Relaxed structures from a DFT study of Rh(cyclo[C(CHCH3)CHCHCHCH]) adsorbed on Rh(111)

They can include metastable forms and reference structures, such as a clean host or a free molecule. Learned potentials proposed many of the starting structures, and made any amorphous part.

A slab (C7H8Rh65), relaxed in rev-vdW-DF2 with the first 32 atoms held:
80
Lattice="10.7803 0 0 -5.3901 9.336 0 0 0 25" pbc="T T F"
Rh 0 1.556 6
Rh 2.695 1.556 6
Rh 5.39 1.556 6
Rh 8.085 1.556 6
Rh -1.347 3.89 6
Rh 1.347 3.89 6
Rh 4.043 3.89 6
Rh 6.738 3.89 6
Rh -2.695 6.224 6
Rh 0 6.224 6
Rh 2.695 6.224 6
Rh 5.39 6.224 6
Rh -4.043 8.558 6
Rh -1.348 8.558 6
Rh 1.348 8.558 6
Rh 4.043 8.558 6
Rh 1.347 0.778 8.2
Rh 4.043 0.778 8.2
Rh 6.738 0.778 8.2
Rh 9.433 0.778 8.2
Rh 0 3.112 8.2
Rh 2.695 3.112 8.2
Rh 5.39 3.112 8.2
Rh 8.085 3.112 8.2
Rh -1.347 5.446 8.2
Rh 1.347 5.446 8.2
Rh 4.043 5.446 8.2
Rh 6.738 5.446 8.2
Rh -2.695 7.78 8.2
Rh 0 7.78 8.2
Rh 2.695 7.78 8.2
Rh 5.39 7.78 8.2
Rh 2.676 0.001 10.361
Rh 1.337 2.34 10.36
Rh 4.032 2.349 10.361
Rh 6.737 2.34 10.367
Rh 9.426 2.339 10.364
Rh -0.008 4.67 10.364
Rh 2.692 4.692 10.389
Rh 5.382 4.685 10.383
Rh 8.078 4.673 10.353
Rh -1.353 7 10.364
Rh 1.353 7.001 10.372
Rh 4.049 6.998 10.413
Rh 6.718 7.001 10.381
Rh 0.009 9.331 10.357
Rh 2.701 9.331 10.375
Rh 5.369 9.327 10.388
Rh -0.018 1.587 12.529
Rh 2.683 1.562 12.532
Rh 5.371 1.555 12.522
Rh 8.069 1.581 12.521
Rh 6.69 3.824 12.52
Rh 1.311 3.888 12.529
Rh 3.999 3.86 12.522
Rh -0.035 6.224 12.518
Rh -2.668 6.303 12.518
Rh -4.04 8.608 12.524
Rh -1.358 8.575 12.521
Rh 1.304 8.582 12.514
Rh -1.369 3.902 12.571
Rh 2.659 6.212 12.686
Rh 4.046 8.587 12.694
Rh 5.429 6.187 12.77
Rh 7.256 5.165 14.493
C 3.319 6.02 14.72
C 2.406 7.132 14.672
C 4.588 8.023 14.72
C 3.195 8.38 14.682
C 4.71 6.543 14.791
H 1.377 7.09 15.032
H 3.048 5.047 15.131
H 5.371 8.669 15.124
H 2.791 9.322 15.058
C 5.753 5.911 15.62
H 4.844 3.937 15.858
H 6.332 6.667 16.191
C 5.388 4.687 16.448
H 6.284 4.198 16.867
H 4.76 4.971 17.314

A slab (C7H8Rh65), relaxed in rev-vdW-DF2 with the first 32 atoms held:
80
Lattice="10.7803 0 0 -5.3901 9.336 0 0 0 25" pbc="T T F"
Rh 0 1.556 6
Rh 2.695 1.556 6
Rh 5.39 1.556 6
Rh 8.085 1.556 6
Rh -1.347 3.89 6
Rh 1.347 3.89 6
Rh 4.043 3.89 6
Rh 6.738 3.89 6
Rh -2.695 6.224 6
Rh 0 6.224 6
Rh 2.695 6.224 6
Rh 5.39 6.224 6
Rh -4.043 8.558 6
Rh -1.348 8.558 6
Rh 1.348 8.558 6
Rh 4.043 8.558 6
Rh 1.347 0.778 8.2
Rh 4.043 0.778 8.2
Rh 6.738 0.778 8.2
Rh 9.433 0.778 8.2
Rh 0 3.112 8.2
Rh 2.695 3.112 8.2
Rh 5.39 3.112 8.2
Rh 8.085 3.112 8.2
Rh -1.347 5.446 8.2
Rh 1.347 5.446 8.2
Rh 4.043 5.446 8.2
Rh 6.738 5.446 8.2
Rh -2.695 7.78 8.2
Rh 0 7.78 8.2
Rh 2.695 7.78 8.2
Rh 5.39 7.78 8.2
Rh 5.386 0.003 10.388
Rh 10.777 0.003 10.359
Rh 1.361 2.327 10.359
Rh 4.051 2.324 10.374
Rh 6.731 2.32 10.387
Rh 9.417 2.328 10.365
Rh -2.7 4.676 10.366
Rh -0.008 4.686 10.368
Rh 2.69 4.673 10.362
Rh 5.386 4.667 10.361
Rh -4.043 7.014 10.367
Rh -1.348 7.025 10.383
Rh 1.337 7.028 10.387
Rh 4.035 7.008 10.361
Rh -2.687 9.331 10.389
Rh 2.675 9.327 10.381
Rh -0.008 1.612 12.543
Rh 2.648 1.584 12.521
Rh 8.105 1.579 12.547
Rh -1.365 3.912 12.539
Rh 1.336 3.893 12.525
Rh 4.03 3.906 12.528
Rh 6.729 3.909 12.529
Rh -2.725 6.227 12.526
Rh -0.01 6.198 12.514
Rh 2.703 6.213 12.523
Rh 5.38 6.221 12.525
Rh 4.024 8.511 12.529
Rh 5.39 1.585 12.607
Rh -4.086 8.568 12.559
Rh -1.379 8.566 12.689
Rh 1.348 8.555 12.729
Rh 9.638 0.597 14.534
C 5.391 1.026 14.645
C 4.197 0.156 14.681
C -0.772 8.118 14.721
C 0.704 8.096 14.739
C 6.572 0.128 14.79
H 3.23 0.511 15.042
H 1.25 7.24 15.14
H -1.368 7.298 15.124
H 5.38 1.976 15.192
C 7.805 0.605 15.448
H 7.679 1.64 15.806
H 4.265 8.863 16.111
C 3.154 9.043 16.411
H 2.757 8.022 16.462
H 8.628 0.142 17.416

A slab (C7H8Rh65), relaxed in rev-vdW-DF2 with the first 32 atoms held:
80
Lattice="10.7803 0 0 -5.3901 9.336 0 0 0 25" pbc="T T F"
Rh 0 1.556 6
Rh 2.695 1.556 6
Rh 5.39 1.556 6
Rh 8.085 1.556 6
Rh -1.347 3.89 6
Rh 1.347 3.89 6
Rh 4.043 3.89 6
Rh 6.738 3.89 6
Rh -2.695 6.224 6
Rh 0 6.224 6
Rh 2.695 6.224 6
Rh 5.39 6.224 6
Rh -4.043 8.558 6
Rh -1.348 8.558 6
Rh 1.348 8.558 6
Rh 4.043 8.558 6
Rh 1.347 0.778 8.2
Rh 4.043 0.778 8.2
Rh 6.738 0.778 8.2
Rh 9.433 0.778 8.2
Rh 0 3.112 8.2
Rh 2.695 3.112 8.2
Rh 5.39 3.112 8.2
Rh 8.085 3.112 8.2
Rh -1.347 5.446 8.2
Rh 1.347 5.446 8.2
Rh 4.043 5.446 8.2
Rh 6.738 5.446 8.2
Rh -2.695 7.78 8.2
Rh 0 7.78 8.2
Rh 2.695 7.78 8.2
Rh 5.39 7.78 8.2
Rh 2.7 0 10.362
Rh 5.398 0.008 10.386
Rh 8.076 0.028 10.393
Rh 10.774 0.004 10.363
Rh 1.348 2.333 10.36
Rh 4.056 2.32 10.392
Rh 6.731 2.326 10.397
Rh 9.415 2.329 10.382
Rh -0.007 4.673 10.363
Rh 2.688 4.67 10.357
Rh 5.384 4.669 10.353
Rh 8.075 4.666 10.359
Rh -1.354 7.006 10.381
Rh 1.338 7.018 10.372
Rh 4.035 7.011 10.36
Rh 6.738 6.999 10.37
Rh 0.017 1.534 12.532
Rh 2.665 1.559 12.528
Rh -1.244 3.858 12.502
Rh 1.361 3.901 12.528
Rh 4.004 3.912 12.524
Rh 6.625 3.898 12.479
Rh -0.002 6.216 12.534
Rh 2.688 6.229 12.522
Rh 5.37 6.233 12.527
Rh -4.047 8.548 12.534
Rh -1.383 8.539 12.528
Rh 4.065 8.55 12.527
Rh -2.699 6.228 12.6
Rh 1.355 8.561 12.578
Rh 5.343 1.573 12.767
Rh 8.113 1.588 12.791
Rh 8.047 4.185 14.42
C 1.34 9.118 14.61
C 5.455 0.519 14.689
C 7.803 0.794 14.765
C 5.723 1.914 14.89
H 4.515 0.035 14.968
H 1.442 8.147 15.112
H 8.764 0.494 15.19
C 7.175 2.06 15.162
H 5.002 2.623 15.301
C 7.72 3.018 16.084
H -0.998 2.335 16.167
H 6.958 3.584 16.645
C 9.012 2.767 16.823
H -1.372 3.703 17.244
H 8.857 2.068 17.666

A slab (C7H8Rh65), relaxed in rev-vdW-DF2 with the first 32 atoms held:
80
Lattice="10.7803 0 0 -5.3901 9.336 0 0 0 25" pbc="T T F"
Rh 0 1.556 6
Rh 2.695 1.556 6
Rh 5.39 1.556 6
Rh 8.085 1.556 6
Rh -1.347 3.89 6
Rh 1.347 3.89 6
Rh 4.043 3.89 6
Rh 6.738 3.89 6
Rh -2.695 6.224 6
Rh 0 6.224 6
Rh 2.695 6.224 6
Rh 5.39 6.224 6
Rh -4.043 8.558 6
Rh -1.348 8.558 6
Rh 1.348 8.558 6
Rh 4.043 8.558 6
Rh 1.347 0.778 8.2
Rh 4.043 0.778 8.2
Rh 6.738 0.778 8.2
Rh 9.433 0.778 8.2
Rh 0 3.112 8.2
Rh 2.695 3.112 8.2
Rh 5.39 3.112 8.2
Rh 8.085 3.112 8.2
Rh -1.347 5.446 8.2
Rh 1.347 5.446 8.2
Rh 4.043 5.446 8.2
Rh 6.738 5.446 8.2
Rh -2.695 7.78 8.2
Rh 0 7.78 8.2
Rh 2.695 7.78 8.2
Rh 5.39 7.78 8.2
Rh -1.351 6.994 10.349
Rh 2.687 0.001 10.38
Rh 8.082 0.001 10.406
Rh 10.765 0.01 10.382
Rh 1.336 2.327 10.378
Rh 4.037 2.332 10.365
Rh 6.76 2.321 10.384
Rh 9.419 2.32 10.39
Rh -0.009 4.664 10.364
Rh 2.687 4.674 10.363
Rh 5.382 4.669 10.36
Rh 8.08 4.665 10.357
Rh 1.345 7.023 10.375
Rh 4.035 7.025 10.387
Rh 6.724 7.008 10.359
Rh 0 9.333 10.35
Rh 5.374 1.654 12.482
Rh -1.363 3.925 12.522
Rh 1.339 3.892 12.526
Rh 4.011 3.915 12.53
Rh 6.723 3.913 12.525
Rh -2.707 6.224 12.524
Rh -0.014 6.216 12.528
Rh 2.669 6.212 12.524
Rh 5.381 6.206 12.525
Rh -4.039 8.541 12.533
Rh -1.409 8.512 12.544
Rh 2.705 1.55 12.568
Rh -0.002 1.569 12.594
Rh 1.264 8.559 12.572
Rh 8.057 1.568 12.739
Rh 4.035 8.524 12.689
Rh 4.925 0.388 14.501
C -0.514 1.29 14.629
C 8.871 1.775 14.73
C 3.428 8.751 14.732
C 4.804 9.155 14.671
C 7.98 0.636 14.832
H 5.64 8.537 15.007
H 8.642 2.757 15.148
H 3.083 7.802 15.146
H 0.287 1.817 15.161
C 6.687 0.559 15.52
H 6.435 2.723 15.725
H 4.899 1.844 15.763
C 6.015 1.775 16.087
H 1.264 9.008 16.178
H 5.943 1.755 17.184

A slab (C7H8Rh65), relaxed in rev-vdW-DF2 with the first 32 atoms held:
80
Lattice="10.7803 0 0 -5.3901 9.336 0 0 0 25" pbc="T T F"
Rh 0 1.556 6
Rh 2.695 1.556 6
Rh 5.39 1.556 6
Rh 8.085 1.556 6
Rh -1.347 3.89 6
Rh 1.347 3.89 6
Rh 4.043 3.89 6
Rh 6.738 3.89 6
Rh -2.695 6.224 6
Rh 0 6.224 6
Rh 2.695 6.224 6
Rh 5.39 6.224 6
Rh -4.043 8.558 6
Rh -1.348 8.558 6
Rh 1.348 8.558 6
Rh 4.043 8.558 6
Rh 1.347 0.778 8.2
Rh 4.043 0.778 8.2
Rh 6.738 0.778 8.2
Rh 9.433 0.778 8.2
Rh 0 3.112 8.2
Rh 2.695 3.112 8.2
Rh 5.39 3.112 8.2
Rh 8.085 3.112 8.2
Rh -1.347 5.446 8.2
Rh 1.347 5.446 8.2
Rh 4.043 5.446 8.2
Rh 6.738 5.446 8.2
Rh -2.695 7.78 8.2
Rh 0 7.78 8.2
Rh 2.695 7.78 8.2
Rh 5.39 7.78 8.2
Rh 2.685 0.005 10.407
Rh 5.377 0.009 10.371
Rh 8.084 0.004 10.364
Rh 1.349 2.329 10.371
Rh 4.036 2.325 10.388
Rh 6.715 2.33 10.379
Rh 9.426 2.328 10.369
Rh -0.012 4.667 10.354
Rh 2.69 4.664 10.356
Rh 5.384 4.672 10.372
Rh 8.068 4.674 10.37
Rh -4.044 7.019 10.371
Rh -1.361 7.015 10.366
Rh 1.335 7.008 10.357
Rh 4.038 7.017 10.355
Rh -5.364 9.328 10.393
Rh -0.052 1.569 12.522
Rh 8.059 1.56 12.535
Rh -1.362 3.873 12.535
Rh 1.311 3.926 12.514
Rh 4.03 3.927 12.529
Rh -2.625 6.175 12.537
Rh 0.005 6.217 12.521
Rh 2.675 6.235 12.521
Rh 5.302 6.217 12.514
Rh 1.368 8.553 12.521
Rh 4.03 8.564 12.532
Rh 5.367 1.535 12.644
Rh 2.621 1.629 12.642
Rh 6.72 3.902 12.567
Rh -1.316 8.531 12.563
Rh -4.01 8.516 12.766
Rh 6.692 6.373 14.504
C 4.503 0.957 14.596
C -1.492 8.937 14.609
C 2.141 1.18 14.714
C 3.385 1.901 14.667
C -2.968 9.074 14.766
H 3.501 2.939 14.988
H 5.438 1.148 15.138
H 1.206 1.613 15.071
H -0.984 8.122 15.137
C -3.75 8.092 15.524
H 5.111 9.109 15.488
H -3.087 7.497 16.209
C 5.745 8.548 16.191
H 5.155 7.693 16.558
H -4.82 9.191 17.064
